Relaxed point defects in TiSbAlO6 (Pnc2)

Each is one defect in a periodic cell, named by the atoms that it adds and removes. Nearby atoms may have rearranged, and its site needn't be the most stable one. Unless it was free, the lattice is the bulk crystal's, which may come from another functional.

One interstitial F atom (Al16FO96Sb16Ti16, charge +1), loosely relaxed in r2SCAN:
145
Lattice="-9.8414 0 0 -4.9207 8.9886 0 0 0 -16.4499" pbc="T T T"
O -6.574 1.017 -15.876
O -1.66 1.032 -15.881
O -8.226 3.472 -15.873
O -3.313 3.489 -15.862
O -11.5 5.507 -15.873
O -6.587 5.517 -15.879
O -13.151 7.973 -15.87
O -8.239 7.985 -15.885
Ti -4.95 0.001 -15.574
Ti -0.022 0.016 -15.625
Ti -9.865 4.489 -15.593
Ti -4.947 4.508 -15.585
Sb -7.388 2.24 -14.599
Sb -2.477 2.26 -14.595
Sb -12.317 6.74 -14.592
Sb -7.426 6.755 -14.62
O -5.768 7.804 -14.351
O -9.054 1.202 -14.338
O -4.141 1.235 -14.311
O -10.647 3.272 -14.318
O -5.735 3.295 -14.303
O -9.07 5.702 -14.328
O -4.159 5.738 -14.334
O -10.656 7.767 -14.331
O -6.527 1.24 -13.075
O -1.616 1.219 -13.098
O -8.254 3.247 -13.103
O -3.305 3.292 -13.054
O -11.463 5.705 -13.099
O -6.504 5.747 -13.135
O -8.278 7.745 -13.09
O -13.189 7.756 -13.075
Al -9.834 2.194 -12.865
Al -4.982 6.846 -12.911
Al -4.913 2.246 -12.809
Al -9.845 6.7 -12.786
Ti -7.306 4.486 -11.997
Ti -7.401 0.013 -11.882
Ti -2.503 0.005 -11.914
Ti -12.147 4.402 -11.857
O -8.853 5.46 -11.67
F -4.255 5.603 -11.724
O -10.688 7.979 -11.67
O -9.043 1.04 -11.639
O -4.106 1.041 -11.622
O -10.618 3.364 -11.612
O -5.686 3.458 -11.619
O -5.794 7.949 -11.642
O -10.811 5.722 -10.708
O -8.046 3.301 -10.36
O -3.333 3.418 -10.352
O -6.577 1.029 -10.314
O -1.705 1.067 -10.335
O -6.558 5.524 -10.336
O -12.155 5.641 -10.313
O -8.229 7.898 -10.343
O -13.188 7.981 -10.297
Sb -0.067 0.017 -10.11
Sb -9.858 8.962 -10.102
Sb -9.603 4.325 -10.047
Sb -4.988 4.418 -10.01
Al -7.381 2.147 -9.073
Al -2.503 2.237 -9.117
Al -7.395 6.739 -9.138
Al -12.465 6.88 -8.995
O -10.757 3.292 -8.866
O -10.776 7.723 -8.861
O -9.021 1.241 -8.841
O -4.078 1.217 -8.835
O -5.848 3.213 -8.784
O -8.916 5.679 -8.819
O -4.161 5.736 -8.822
O -5.855 7.772 -8.837
O -8.253 3.251 -7.658
O -3.329 3.264 -7.657
O -11.548 5.738 -7.666
O -6.59 1.19 -7.615
O -1.678 1.233 -7.64
O -6.602 5.712 -7.632
O -13.216 7.791 -7.59
O -8.254 7.759 -7.646
Ti -9.882 6.73 -7.364
Ti -9.883 2.217 -7.315
Ti -4.945 2.223 -7.306
Ti -5.019 6.733 -7.306
Sb -7.435 4.477 -6.351
Sb -2.503 4.498 -6.362
Sb -7.427 8.982 -6.35
Sb -12.334 8.979 -6.303
O -9.083 1.033 -6.075
O -4.165 1.02 -6.071
O -5.763 3.448 -6.087
O -10.682 3.463 -6.108
O -9.098 5.516 -6.097
O -4.173 5.524 -6.094
O -10.67 7.935 -6.093
O -5.768 7.959 -6.073
O -1.634 1.021 -4.858
O -8.295 3.466 -4.855
O -3.371 3.473 -4.868
O -11.478 5.51 -4.86
O -6.555 5.504 -4.862
O -8.286 7.962 -4.851
O -6.537 1.009 -4.834
O -13.218 7.967 -4.833
Al -0.048 0.001 -4.56
Al -9.884 4.497 -4.583
Al -4.961 4.49 -4.579
Al -9.87 8.974 -4.559
Ti -2.501 2.251 -3.657
Ti -7.418 6.731 -3.652
Ti -7.411 2.251 -3.639
Ti -12.337 6.727 -3.641
O -9.043 1.202 -3.398
O -4.12 1.201 -3.394
O -10.711 3.295 -3.407
O -5.787 3.292 -3.396
O -9.046 5.692 -3.4
O -4.125 5.69 -3.401
O -10.71 7.78 -3.395
O -5.792 7.782 -3.397
O -6.596 1.188 -2.102
O -1.677 1.188 -2.115
O -8.228 3.309 -2.109
O -3.306 3.31 -2.106
O -11.518 5.677 -2.104
O -6.6 5.675 -2.109
O -13.15 7.796 -2.102
O -8.23 7.801 -2.109
Sb -4.949 2.248 -1.869
Sb -9.878 2.253 -1.885
Sb -9.872 6.74 -1.873
Sb -4.957 6.737 -1.878
Al -2.496 0.008 -0.915
Al -7.409 4.49 -0.904
Al -2.491 4.494 -0.901
Al -12.325 8.981 -0.907
O -8.985 1.019 -0.637
O -4.068 1.022 -0.619
O -10.752 3.476 -0.626
O -5.831 3.477 -0.617
O -8.985 5.51 -0.623
O -4.07 5.511 -0.626
O -10.748 7.972 -0.622
O -5.837 7.976 -0.634

One interstitial F atom (Al16FO96Sb16Ti16, charge +3), loosely relaxed in r2SCAN:
145
Lattice="-9.8414 0 0 -4.9207 8.9886 0 0 0 -16.4499" pbc="T T T"
O -6.541 1.012 -15.935
O -1.647 1.051 -15.882
O -8.209 3.498 -15.905
O -3.311 3.518 -15.897
O -11.472 5.546 -15.895
O -6.553 5.55 -15.868
O -13.127 8.025 -15.863
O -8.198 8.012 -15.908
Ti -9.844 4.538 -15.653
Ti -9.849 0.046 -15.635
Ti -4.909 0.004 -15.639
Ti -4.926 4.547 -15.606
Sb -7.358 2.224 -14.711
Sb -2.528 2.272 -14.643
Sb -12.286 6.78 -14.627
Sb -7.366 6.816 -14.641
O -10.718 3.34 -14.359
O -4.179 1.239 -14.33
O -9.059 1.323 -14.307
O -5.781 3.323 -14.315
O -9.01 5.754 -14.342
O -4.105 5.762 -14.309
O -10.629 7.811 -14.328
O -5.701 7.83 -14.324
F -8.327 3.495 -13.337
O -6.597 1.31 -13.071
O -1.644 1.276 -13.111
O -3.378 3.288 -13.104
O -11.426 5.76 -13.1
O -6.458 5.817 -13.085
O -13.127 7.828 -13.069
O -8.217 7.773 -13.083
Al -9.996 2.356 -12.962
Al -9.81 6.741 -12.89
Al -4.962 2.271 -12.829
Al -4.861 6.838 -12.833
Ti -2.526 4.545 -11.964
Ti -2.473 0.06 -11.898
Ti -7.257 4.731 -11.904
Ti -12.155 8.905 -11.862
O -10.67 3.516 -11.661
O -4.1 1.052 -11.623
O -9.036 1.34 -11.617
O -5.778 3.49 -11.625
O -8.976 5.495 -11.629
O -4.118 5.569 -11.624
O -10.615 7.931 -11.648
O -5.657 8.071 -11.649
O -8.105 2.522 -11.327
O -3.246 3.44 -10.357
O -11.564 5.632 -10.373
O -13.128 7.988 -10.36
O -6.522 1 -10.275
O -1.63 1.074 -10.335
O -6.599 5.525 -10.329
O -8.161 7.913 -10.344
O -8.272 3.247 -10.138
Sb -4.888 4.459 -10.071
Sb -9.983 4.575 -10.095
Sb -9.775 8.984 -10.039
Sb -4.966 8.952 -9.992
Al -2.446 2.26 -9.119
Al -7.413 6.735 -9.079
Al -12.325 6.77 -9.098
Al -7.286 2.098 -8.936
O -10.717 3.266 -8.863
O -8.955 5.67 -8.873
O -4.059 5.741 -8.857
O -10.7 7.726 -8.86
O -8.941 1.183 -8.82
O -3.999 1.242 -8.825
O -5.789 3.238 -8.835
O -5.838 7.716 -8.825
O -1.614 1.219 -7.657
O -3.268 3.279 -7.652
O -11.477 5.714 -7.668
O -6.563 5.701 -7.653
O -8.227 7.752 -7.653
O -6.49 1.168 -7.589
O -8.174 3.219 -7.631
O -13.135 7.757 -7.647
Ti -9.839 2.244 -7.306
Ti -4.865 2.261 -7.286
Ti -9.857 6.739 -7.306
Ti -4.929 6.713 -7.301
Sb -7.371 8.98 -6.358
Sb -12.288 4.5 -6.347
Sb -7.376 4.48 -6.345
Sb -12.304 8.961 -6.317
O -9.04 1.028 -6.091
O -4.108 1.027 -6.082
O -10.626 3.463 -6.101
O -5.703 3.457 -6.09
O -9.041 5.516 -6.111
O -4.118 5.524 -6.092
O -10.633 7.934 -6.084
O -5.713 7.949 -6.098
O -6.504 1.009 -4.85
O -1.585 1.021 -4.869
O -8.248 3.477 -4.859
O -3.326 3.478 -4.87
O -11.421 5.52 -4.867
O -6.501 5.516 -4.868
O -8.247 7.967 -4.868
O -13.185 7.959 -4.849
Al -9.844 0.009 -4.567
Al -4.908 0.005 -4.563
Al -9.831 4.499 -4.574
Al -4.914 4.498 -4.567
Ti -7.374 2.245 -3.662
Ti -2.458 2.25 -3.668
Ti -7.375 6.744 -3.671
Ti -12.299 6.731 -3.65
O -9.002 1.208 -3.401
O -4.079 1.213 -3.4
O -10.675 3.306 -3.413
O -5.754 3.306 -3.403
O -9 5.704 -3.41
O -4.084 5.701 -3.397
O -10.677 7.796 -3.407
O -5.757 7.799 -3.403
O -6.556 1.203 -2.118
O -1.634 1.208 -2.119
O -8.191 3.325 -2.122
O -3.274 3.328 -2.119
O -11.482 5.693 -2.118
O -6.562 5.7 -2.109
O -13.119 7.812 -2.111
O -8.193 7.818 -2.125
Sb -9.835 2.275 -1.902
Sb -4.918 2.275 -1.89
Sb -9.836 6.758 -1.906
Sb -4.924 6.762 -1.891
Al -7.378 0.008 -0.947
Al -2.459 0.03 -0.948
Al -12.31 4.516 -0.932
Al -7.377 4.509 -0.935
O -4.032 1.046 -0.633
O -8.952 1.051 -0.626
O -10.723 3.504 -0.637
O -5.803 3.501 -0.616
O -8.952 5.537 -0.638
O -4.044 5.546 -0.619
O -10.72 7.976 -0.638
O -5.799 8.005 -0.625

One interstitial F atom (Al16FO96Sb16Ti16, atomic moments summing to 0.9 μB), loosely relaxed in r2SCAN:
145
Lattice="-9.8414 0 0 -4.9207 8.9886 0 0 0 -16.4499" pbc="T T T"
O -6.567 1.012 -15.87
O -1.631 1.028 -15.887
O -8.222 3.453 -15.86
O -3.27 3.48 -15.877
O -11.493 5.508 -15.877
O -6.535 5.546 -15.869
O -13.133 7.959 -15.888
O -8.2 7.981 -15.872
Ti -4.922 0.002 -15.576
Ti -9.851 4.508 -15.589
Ti -4.911 4.48 -15.592
Ti -4.922 8.988 -15.605
Sb -7.383 2.229 -14.561
Sb -2.451 2.246 -14.6
Sb -12.31 6.743 -14.601
Sb -7.386 6.762 -14.57
O -5.616 3.162 -14.397
O -9.153 5.832 -14.399
O -9.055 1.181 -14.337
O -4.083 1.177 -14.318
O -10.619 3.269 -14.309
O -4.144 5.719 -14.308
O -10.68 7.814 -14.318
O -5.711 7.799 -14.337
F -7.366 4.528 -13.809
O -6.478 1.202 -13.078
O -1.617 1.209 -13.082
O -3.312 3.257 -13.085
O -11.451 5.732 -13.085
O -13.139 7.783 -13.084
O -8.281 7.783 -13.079
O -8.282 2.97 -12.856
Al -9.909 2.17 -12.776
Al -4.896 2.23 -12.831
O -6.476 6.035 -12.823
Al -9.869 6.76 -12.829
Al -4.836 6.821 -12.777
Ti -7.368 0.01 -11.861
Ti -7.388 4.486 -11.885
Ti -2.459 4.493 -11.888
Ti -7.394 8.986 -11.861
O -5.737 3.475 -11.676
O -9.025 5.516 -11.675
O -9.032 0.998 -11.598
O -4.087 1.048 -11.612
O -10.697 3.426 -11.611
O -4.062 5.561 -11.61
O -10.675 7.94 -11.61
O -5.731 7.984 -11.606
O -6.564 1.069 -10.324
O -1.649 1.061 -10.314
O -8.19 3.444 -10.313
O -3.279 3.433 -10.331
O -6.576 5.538 -10.311
O -11.483 5.553 -10.33
O -13.112 7.924 -10.314
O -8.196 7.919 -10.325
Sb -9.844 4.489 -10.112
Sb -4.918 4.498 -10.111
Sb -9.841 8.988 -10.09
Sb -4.919 8.987 -10.061
Al -7.376 2.254 -9.114
Al -2.461 2.253 -9.122
Al -12.301 6.734 -9.123
Al -7.387 6.732 -9.115
O -5.793 3.259 -8.855
O -8.97 5.728 -8.855
O -8.952 1.236 -8.83
O -4.035 1.227 -8.839
O -10.72 3.264 -8.842
O -4.042 5.723 -8.842
O -5.811 7.75 -8.833
O -10.727 7.76 -8.839
O -6.552 1.231 -7.643
O -1.631 1.229 -7.642
O -8.203 3.267 -7.64
O -3.282 3.266 -7.643
O -11.48 5.722 -7.643
O -6.559 5.72 -7.639
O -13.131 7.758 -7.642
O -8.209 7.756 -7.644
Ti -9.842 2.254 -7.343
Ti -4.918 2.25 -7.349
Ti -9.844 6.738 -7.349
Ti -4.92 6.733 -7.343
Sb -7.382 0.001 -6.357
Sb -2.461 4.494 -6.351
Sb -7.38 8.987 -6.357
Sb -7.381 4.494 -6.35
O -9.047 1.033 -6.094
O -4.125 1.031 -6.096
O -10.635 3.464 -6.09
O -5.714 3.462 -6.095
O -9.048 5.526 -6.095
O -4.127 5.524 -6.09
O -10.637 7.957 -6.096
O -5.715 7.956 -6.095
O -6.513 1.018 -4.857
O -1.592 1.018 -4.858
O -8.251 3.478 -4.854
O -3.328 3.475 -4.855
O -11.434 5.514 -4.856
O -6.511 5.511 -4.854
O -13.17 7.971 -4.857
O -8.249 7.971 -4.857
Al -4.921 0 -4.587
Al 0 0 -4.587
Al -9.843 4.497 -4.581
Al -4.919 4.492 -4.581
Ti -7.383 2.245 -3.654
Ti -2.46 2.243 -3.655
Ti -12.302 6.745 -3.654
Ti -7.379 6.743 -3.654
O -9.011 1.203 -3.407
O -4.089 1.201 -3.405
O -10.673 3.294 -3.403
O -5.753 3.291 -3.405
O -9.01 5.698 -3.405
O -4.089 5.695 -3.403
O -10.673 7.788 -3.405
O -5.752 7.786 -3.407
O -6.565 1.186 -2.109
O -1.647 1.189 -2.111
O -8.193 3.307 -2.107
O -3.277 3.309 -2.111
O -11.485 5.681 -2.111
O -6.569 5.682 -2.108
O -13.115 7.8 -2.111
O -8.198 7.804 -2.109
Sb -9.841 2.249 -1.879
Sb -4.921 2.248 -1.88
Sb -9.841 6.742 -1.879
Sb -4.922 6.74 -1.879
Al -7.378 0 -0.901
Al -2.465 0.002 -0.904
Al -7.381 4.495 -0.896
Al -2.461 4.494 -0.914
O -8.957 1.015 -0.641
O -4.044 1.022 -0.627
O -10.726 3.482 -0.63
O -5.806 3.49 -0.637
O -8.958 5.5 -0.636
O -4.036 5.507 -0.631
O -10.719 7.968 -0.626
O -5.806 7.976 -0.644

One interstitial F atom (Al16FO96Sb16Ti16, charge +2, atomic moments summing to 0.9 μB), loosely relaxed in r2SCAN:
145
Lattice="-9.8414 0 0 -4.9207 8.9886 0 0 0 -16.4499" pbc="T T T"
O -6.575 1.01 -15.873
O -1.655 1.019 -15.894
O -8.23 3.472 -15.874
O -3.313 3.484 -15.857
O -11.501 5.504 -15.87
O -6.584 5.51 -15.879
O -13.149 7.972 -15.872
O -8.238 7.98 -15.888
Ti -0.016 0.007 -15.638
Ti -9.866 4.488 -15.605
Ti -4.947 4.502 -15.593
Ti -9.87 8.984 -15.591
Sb -7.392 2.24 -14.612
Sb -2.475 2.233 -14.621
Sb -12.32 6.743 -14.6
Sb -7.418 6.751 -14.632
O -5.766 7.804 -14.35
O -9.054 1.2 -14.337
O -4.14 1.225 -14.309
O -10.662 3.272 -14.309
O -5.74 3.286 -14.294
O -9.063 5.697 -14.322
O -4.155 5.733 -14.327
O -10.653 7.76 -14.322
O -6.533 1.226 -13.07
O -1.62 1.225 -13.093
O -8.254 3.24 -13.099
O -3.318 3.278 -13.066
O -11.463 5.697 -13.097
O -6.51 5.746 -13.129
O -13.182 7.749 -13.063
O -8.266 7.741 -13.09
Al -9.834 2.191 -12.875
Al -4.982 6.845 -12.921
Al -4.929 2.231 -12.82
Al -9.831 6.701 -12.827
Ti -7.302 4.478 -12.004
Ti -7.408 0.026 -11.888
Ti -12.172 4.367 -11.941
Ti -7.417 8.983 -11.916
F -4.263 5.594 -11.731
O -10.665 7.929 -11.651
O -9.039 1.028 -11.638
O -4.112 1.045 -11.617
O -10.624 3.389 -11.611
O -5.676 3.457 -11.612
O -8.885 5.446 -11.648
O -5.786 7.947 -11.637
O -10.886 5.759 -10.686
O -8.039 3.292 -10.37
O -12.197 5.709 -10.355
O -6.579 1.012 -10.321
O -1.697 1.074 -10.34
O -3.282 3.495 -10.343
O -6.571 5.53 -10.341
O -8.219 7.904 -10.342
O -13.165 7.967 -10.276
Sb -0.067 0.009 -10.099
Sb -9.585 4.324 -10.051
Sb -9.851 8.963 -10.09
Sb -5 4.436 -10.003
Al -7.376 2.144 -9.073
Al -2.484 2.235 -9.107
Al -7.398 6.743 -9.134
O -10.75 3.308 -8.879
Al -12.467 6.902 -8.926
O -10.775 7.728 -8.85
O -9.018 1.237 -8.847
O -4.069 1.234 -8.848
O -5.842 3.211 -8.794
O -8.932 5.686 -8.834
O -4.161 5.741 -8.814
O -5.855 7.769 -8.833
O -8.249 3.253 -7.666
O -3.322 3.268 -7.663
O -11.554 5.741 -7.676
O -6.585 1.19 -7.616
O -1.669 1.236 -7.645
O -6.61 5.711 -7.637
O -13.231 7.807 -7.563
O -8.257 7.762 -7.65
Ti -9.874 2.22 -7.304
Ti -4.941 2.229 -7.3
Ti -9.879 6.74 -7.34
Ti -5.031 6.731 -7.283
Sb -2.503 4.499 -6.358
Sb -7.414 0.005 -6.286
Sb -2.506 0 -6.346
Sb -7.433 4.474 -6.346
O -9.085 1.044 -6.07
O -4.165 1.022 -6.077
O -5.759 3.449 -6.092
O -10.68 3.466 -6.114
O -9.097 5.516 -6.102
O -4.173 5.525 -6.093
O -10.673 7.938 -6.09
O -5.771 7.964 -6.068
O -1.633 1.025 -4.859
O -8.297 3.466 -4.857
O -3.372 3.471 -4.871
O -11.475 5.512 -4.866
O -6.552 5.506 -4.867
O -8.288 7.963 -4.856
O -6.529 1.016 -4.83
O -13.219 7.974 -4.826
Al -9.884 4.497 -4.578
Al -4.961 4.49 -4.573
Al -0.051 0.004 -4.548
Al -9.867 8.975 -4.55
Ti -2.5 2.253 -3.655
Ti -7.417 6.731 -3.653
Ti -7.412 2.257 -3.631
Ti -12.337 6.729 -3.64
O -9.041 1.203 -3.395
O -4.117 1.201 -3.392
O -10.712 3.296 -3.406
O -5.787 3.293 -3.393
O -9.045 5.691 -3.402
O -4.123 5.688 -3.401
O -10.71 7.779 -3.394
O -5.793 7.78 -3.395
O -6.593 1.188 -2.101
O -1.675 1.186 -2.117
O -8.23 3.31 -2.107
O -3.306 3.309 -2.103
O -11.517 5.674 -2.105
O -6.6 5.672 -2.11
O -13.151 7.792 -2.101
O -8.232 7.797 -2.112
Sb -4.947 2.247 -1.87
Sb -9.878 2.25 -1.887
Sb -9.873 6.736 -1.876
Sb -4.956 6.732 -1.88
Al -2.494 0.001 -0.925
Al -7.408 4.489 -0.908
Al -2.491 4.494 -0.906
Al -12.325 8.979 -0.917
O -8.982 1.019 -0.636
O -4.065 1.02 -0.617
O -10.754 3.472 -0.62
O -5.831 3.472 -0.611
O -8.986 5.509 -0.62
O -4.07 5.507 -0.621
O -10.749 7.969 -0.62
O -5.836 7.968 -0.633

One interstitial F atom (Al32FO192Sb32Ti32, charge -1), loosely relaxed in r2SCAN:
289
Lattice="9.8414 -8.9886 0 9.8414 8.9886 0 0 0 16.4499" pbc="T T T"
O 6.507 3.425 0.536
O 8.256 5.565 0.535
O 6.559 -5.509 0.592
O 11.47 -5.512 0.588
O 8.202 -3.477 0.591
O 13.099 -3.476 0.583
O 1.636 -1.016 0.589
O 6.55 -1.032 0.584
O 11.458 -1.018 0.58
O 16.423 -1.021 0.619
O 3.283 1.017 0.588
O 8.18 1.019 0.614
O 13.144 1.02 0.58
O 18.052 1.031 0.586
O 11.498 3.476 0.583
O 13.13 5.512 0.588
Ti 9.842 -8.984 0.881
Ti 4.922 -4.494 0.877
Ti 9.839 -4.494 0.877
Ti 14.746 -4.476 0.875
Ti 4.917 -0.007 0.878
Ti 9.816 0.018 0.887
Ti 14.788 -0.019 0.888
Ti 9.854 4.482 0.874
Sb 7.385 -6.741 1.877
Sb 7.376 -2.247 1.877
Sb 12.281 -2.237 1.866
Sb 12.321 2.239 1.865
Sb 2.468 2.253 1.872
Sb 7.352 2.283 1.918
Sb 7.407 6.693 1.927
Sb 12.295 6.737 1.872
O 15.415 -3.128 2.048
O 10.639 -7.762 2.138
O 9.047 -5.702 2.139
O 5.713 -3.285 2.139
O 10.624 -3.281 2.137
O 4.122 -1.225 2.138
O 9.044 -1.224 2.138
O 5.701 1.175 2.123
O 10.693 1.162 2.148
O 15.559 1.224 2.139
O 9.161 3.15 2.061
O 4.14 3.274 2.145
O 13.978 3.282 2.137
O 10.623 5.714 2.144
O 9.058 7.81 2.123
O 13.901 -1.151 2.151
F 7.358 4.52 2.481
O 6.519 -5.72 3.385
O 11.438 -5.719 3.376
O 8.241 -3.267 3.385
O 13.146 -3.251 3.376
O 1.615 -1.209 3.381
O 6.51 -1.239 3.386
O 11.417 -1.238 3.391
O 16.321 -1.188 3.368
O 3.307 1.213 3.382
O 8.283 1.184 3.365
O 13.182 1.241 3.391
O 18.094 1.24 3.386
O 11.453 3.254 3.374
O 13.166 5.721 3.376
Al 14.736 -2.216 3.625
Al 9.863 2.22 3.625
O 6.472 2.963 3.609
O 8.303 6.028 3.622
Al 9.848 -6.737 3.651
Al 9.833 -2.251 3.653
Al 4.914 -2.25 3.651
Al 4.873 2.165 3.699
Al 14.769 2.253 3.652
Al 9.895 6.828 3.704
Ti 7.384 4.498 4.443
Ti 7.381 -4.494 4.585
Ti 12.305 -4.491 4.576
Ti 2.461 0.003 4.612
Ti 7.382 0 4.575
Ti 12.301 0.001 4.565
Ti 17.222 0.001 4.575
Ti 12.299 4.491 4.576
O 9.011 -5.538 4.835
O 15.583 -3.469 4.762
O 5.751 -3.449 4.835
O 10.67 -3.45 4.836
O 9.006 -1.057 4.841
O 13.926 -1.041 4.839
O 10.676 1.043 4.838
O 15.597 1.057 4.84
O 4.061 3.425 4.845
O 9.021 3.471 4.766
O 13.934 3.451 4.836
O 10.706 5.565 4.848
O 10.692 -7.912 4.852
O 4.07 -1.073 4.852
O 5.719 0.955 4.862
O 9.044 8.039 4.863
O 6.566 -5.55 6.138
O 11.49 -5.549 6.137
O 8.196 -3.437 6.138
O 13.131 -3.436 6.124
O 6.575 -1.084 6.148
O 11.49 -1.061 6.129
O 16.411 -1.057 6.124
O 1.635 -1.047 6.15
O 3.285 1.05 6.15
O 8.193 1.058 6.124
O 13.114 1.062 6.129
O 18.028 1.087 6.149
O 6.582 3.446 6.131
O 11.474 3.437 6.124
O 8.183 5.544 6.134
O 13.114 5.551 6.138
Sb 4.947 4.489 6.327
Sb 9.818 4.5 6.329
Sb 9.838 -8.947 6.385
Sb 4.919 -4.493 6.36
Sb 9.843 -4.494 6.36
Sb 4.924 -0.038 6.385
Sb 9.84 -0.005 6.356
Sb 14.764 0.006 6.356
Al 7.379 -6.732 7.345
Al 7.383 -2.255 7.345
Al 12.308 -2.249 7.328
Al 12.296 2.25 7.328
Al 2.475 2.26 7.338
Al 7.377 2.257 7.318
Al 7.386 6.734 7.319
Al 12.287 6.731 7.338
O 10.736 -7.739 7.631
O 8.964 -5.719 7.623
O 5.798 -3.268 7.623
O 10.726 -3.26 7.612
O 15.637 -3.251 7.593
O 4.026 -1.246 7.631
O 8.961 -1.232 7.618
O 13.881 -1.226 7.609
O 5.802 1.226 7.617
O 10.722 1.227 7.609
O 15.642 1.233 7.618
O 4.053 3.27 7.607
O 8.967 3.253 7.594
O 13.878 3.261 7.612
O 10.71 5.72 7.608
O 8.96 7.765 7.617
O 6.556 -5.722 8.824
O 11.484 -5.716 8.823
O 8.206 -3.265 8.824
O 13.128 -3.261 8.814
O 1.632 -1.231 8.821
O 6.551 -1.235 8.826
O 11.479 -1.23 8.816
O 16.401 -1.227 8.813
O 3.288 1.234 8.822
O 8.203 1.228 8.813
O 13.125 1.231 8.817
O 18.053 1.237 8.826
O 6.56 3.267 8.815
O 11.475 3.262 8.815
O 8.202 5.724 8.816
O 13.12 5.717 8.823
Ti 9.844 -6.729 9.117
Ti 4.917 -2.257 9.116
Ti 9.845 -2.244 9.105
Ti 14.767 -2.246 9.092
Ti 9.836 2.247 9.092
Ti 14.758 2.246 9.105
Ti 4.925 2.253 9.097
Ti 9.837 6.737 9.097
Sb 7.38 -4.493 10.109
Sb 12.306 -4.487 10.106
Sb 2.46 0.001 10.103
Sb 7.378 0.003 10.102
Sb 12.301 0.001 10.102
Sb 17.225 -0.002 10.102
Sb 7.38 4.495 10.102
Sb 12.297 4.488 10.106
O 10.636 -7.955 10.366
O 9.048 -5.521 10.373
O 5.713 -3.466 10.373
O 10.637 -3.459 10.367
O 15.557 -3.461 10.357
O 4.125 -1.032 10.366
O 9.045 -1.031 10.363
O 13.968 -1.031 10.36
O 5.714 1.034 10.365
O 10.635 1.032 10.36
O 15.559 1.032 10.363
O 4.128 3.467 10.364
O 9.046 3.463 10.357
O 13.966 3.46 10.367
O 10.634 5.523 10.364
O 9.048 7.956 10.366
O 6.514 -5.512 11.611
O 11.435 -5.504 11.608
O 8.247 -3.475 11.611
O 13.17 -3.472 11.609
O 1.594 -1.016 11.607
O 6.512 -1.014 11.608
O 11.433 -1.013 11.607
O 16.356 -1.016 11.606
O 3.326 1.018 11.607
O 8.247 1.017 11.606
O 13.17 1.015 11.606
O 18.09 1.015 11.609
O 6.513 3.48 11.604
O 11.432 3.474 11.609
O 8.248 5.51 11.604
O 13.168 5.506 11.608
Al 9.842 -4.489 11.879
Al 4.92 0.004 11.873
Al 9.84 0.003 11.869
Al 14.763 -0.002 11.868
Al 4.921 4.496 11.871
Al 9.84 4.493 11.871
Al 14.76 4.49 11.879
Al 9.841 8.986 11.874
Ti 12.301 -6.739 12.806
Ti 2.46 -2.248 12.805
Ti 7.379 -2.242 12.808
Ti 12.3 -2.242 12.808
Ti 7.375 2.248 12.806
Ti 12.303 2.243 12.807
Ti 17.224 2.243 12.809
Ti 7.385 6.742 12.806
O 10.671 -7.786 13.055
O 9.009 -5.694 13.059
O 5.752 -3.293 13.058
O 10.671 -3.286 13.059
O 15.592 -3.289 13.051
O 4.089 -1.201 13.054
O 9.009 -1.197 13.056
O 13.932 -1.199 13.057
O 5.747 1.205 13.056
O 10.67 1.201 13.057
O 15.593 1.198 13.056
O 4.088 3.295 13.056
O 9.01 3.29 13.052
O 13.932 3.287 13.06
O 10.673 5.694 13.055
O 9.014 7.785 13.056
O 11.483 -5.675 14.349
O 6.564 3.311 14.34
O 8.196 5.678 14.34
O 13.119 5.676 14.349
O 6.565 -5.685 14.356
O 8.195 -3.303 14.355
O 13.114 -3.301 14.351
O 1.646 -1.191 14.351
O 6.567 -1.186 14.353
O 11.488 -1.18 14.355
O 16.413 -1.19 14.359
O 3.272 1.191 14.351
O 8.19 1.19 14.358
O 13.114 1.181 14.355
O 18.035 1.186 14.354
O 11.489 3.303 14.351
Sb 9.841 -6.742 14.584
Sb 4.919 -2.245 14.583
Sb 9.839 -2.237 14.586
Sb 14.765 -2.245 14.584
Sb 9.837 2.248 14.583
Sb 14.763 2.237 14.587
Sb 4.919 2.253 14.589
Sb 9.84 6.736 14.588
Al 7.38 -4.494 15.558
Al 12.293 -4.489 15.556
Al 2.458 0.001 15.557
Al 7.376 0.007 15.569
Al 12.301 0.001 15.573
Al 17.228 -0.007 15.572
Al 7.38 4.494 15.559
Al 12.309 4.49 15.556
O 10.731 -7.964 15.829
O 8.957 -5.508 15.833
O 5.802 -3.48 15.833
O 10.715 -3.476 15.831
O 15.644 -3.489 15.82
O 4.028 -1.024 15.828
O 8.954 -1.008 15.835
O 13.884 -1.023 15.843
O 5.789 1.001 15.823
O 10.717 1.023 15.841
O 15.649 1.009 15.836
O 4.022 3.485 15.828
O 8.958 3.488 15.822
O 13.886 3.477 15.832
O 10.739 5.505 15.828
O 8.972 7.988 15.824
